Relaxed point defects in MnV (Pm-3m)

Each is one defect in a periodic cell, named by the atoms that it adds and removes. Nearby atoms may have rearranged, and its site needn't be the most stable one. Unless it was free, the lattice is the bulk crystal's, which may come from another functional.

One V vacancy (Mn32V31, net moment 10.4 μB), relaxed in r2SCAN:
63
Lattice="5.95 -5.95 -5.95 5.95 5.95 -5.95 5.95 5.95 5.95" pbc="T T T"
Mn 8.925 -0.003 -8.922
V 7.437 -1.492 -7.433
V 7.437 1.487 -7.437
V 10.417 1.487 -7.442
Mn 8.928 0 -5.953
Mn 8.928 2.975 -5.953
Mn 11.897 2.978 -5.95
Mn 5.991 -3.016 -5.909
V 4.467 -1.492 -4.462
V 7.437 -1.472 -4.462
V 4.462 1.487 -4.462
V 7.437 1.487 -4.462
V 10.412 1.487 -4.462
V 7.437 4.447 -4.462
V 4.467 4.467 -4.462
V 10.408 4.467 -4.462
V 13.387 4.462 -4.462
Mn 2.975 -2.972 -2.972
Mn 5.991 -3.016 -3.016
Mn 2.978 -0.003 -2.975
Mn 5.947 0 -2.972
Mn 8.928 0 -2.972
Mn 2.978 2.978 -2.975
Mn 5.947 2.975 -2.972
Mn 8.928 2.975 -2.972
Mn 11.897 2.978 -2.975
Mn 11.9 5.947 -2.972
Mn 5.991 5.991 -3.016
Mn 8.884 5.991 -3.016
V 1.487 -1.483 -1.483
V 4.462 -1.487 -1.487
V 7.437 -1.492 -1.492
V 4.458 1.487 -1.483
V 7.437 1.487 -1.487
V 10.417 1.487 -1.483
V 4.462 4.462 -1.487
V 7.437 4.467 -1.492
V 10.412 4.462 -1.487
V 7.437 7.437 -1.472
V 10.408 7.437 -1.492
Mn 0.041 0.041 0.041
Mn 2.934 0.041 0.041
Mn 5.95 -0.003 -0.003
Mn 8.925 -0.003 -0.003
Mn 2.934 2.934 0.041
Mn 5.95 2.978 -0.003
Mn 8.925 2.978 -0.003
Mn 5.947 5.947 0
Mn 8.928 5.947 0
Mn 11.897 5.95 -0.003
Mn 8.928 8.928 0
Mn 11.897 8.925 -0.003
V 4.478 1.487 1.487
V 7.437 1.487 1.487
V 10.397 1.487 1.487
V 4.458 4.458 1.487
V 7.437 4.462 1.487
V 7.437 7.437 1.487
Mn 2.934 2.934 2.934
Mn 5.95 2.978 2.978
Mn 5.947 5.947 2.975
V 7.437 7.437 4.447
V 4.462 4.462 4.462

One Mn vacancy (Mn31V32, net moment 7.3 μB), relaxed in r2SCAN:
63
Lattice="5.95 -5.95 -5.95 5.95 5.95 -5.95 5.95 5.95 5.95" pbc="T T T"
Mn 8.937 0 -8.937
V 7.438 -1.493 -7.438
V 7.438 1.493 -7.438
V 10.412 1.488 -7.443
Mn 5.95 -2.938 -5.95
Mn 5.95 0 -5.95
Mn 8.925 0 -5.95
Mn 5.95 2.938 -5.95
Mn 8.913 2.987 -5.95
Mn 11.9 2.975 -5.95
V 4.497 -4.497 -4.497
V 4.462 -1.493 -4.462
V 7.438 -1.493 -4.462
V 4.462 1.493 -4.462
V 7.438 1.493 -4.462
V 10.412 1.488 -4.457
V 4.497 4.497 -4.497
V 7.403 4.497 -4.497
V 10.407 4.462 -4.462
V 13.393 4.462 -4.462
Mn 2.975 -2.975 -2.975
Mn 5.95 -2.987 -2.987
Mn 2.963 0 -2.963
Mn 5.95 0 -2.975
Mn 8.937 0 -2.963
Mn 2.975 2.975 -2.975
Mn 5.95 2.987 -2.987
Mn 8.925 2.975 -2.975
Mn 11.9 2.963 -2.963
Mn 8.913 5.95 -2.987
Mn 11.9 5.95 -2.975
Mn 5.95 5.95 -2.938
V 1.453 -1.453 -1.453
V 4.457 -1.488 -1.488
V 7.443 -1.488 -1.488
V 1.453 1.453 -1.453
V 4.457 1.488 -1.488
V 7.443 1.488 -1.488
V 10.447 1.453 -1.453
V 4.462 4.462 -1.493
V 7.438 4.462 -1.493
V 10.412 4.457 -1.488
V 7.438 7.438 -1.493
V 10.412 7.443 -1.488
Mn 3.012 0 0
Mn 5.95 0 0
Mn 8.888 0 0
Mn 2.963 2.963 0
Mn 5.95 2.975 0
Mn 8.937 2.963 0
Mn 5.95 5.95 0
Mn 8.925 5.95 0
Mn 8.937 8.937 0
V 1.453 1.453 1.453
V 4.457 1.488 1.488
V 7.443 1.488 1.488
V 4.462 4.462 1.493
V 7.438 4.462 1.493
V 7.438 7.438 1.493
Mn 5.95 5.95 2.938
Mn 2.975 2.975 2.975
Mn 5.95 2.987 2.987
V 4.497 4.497 4.497
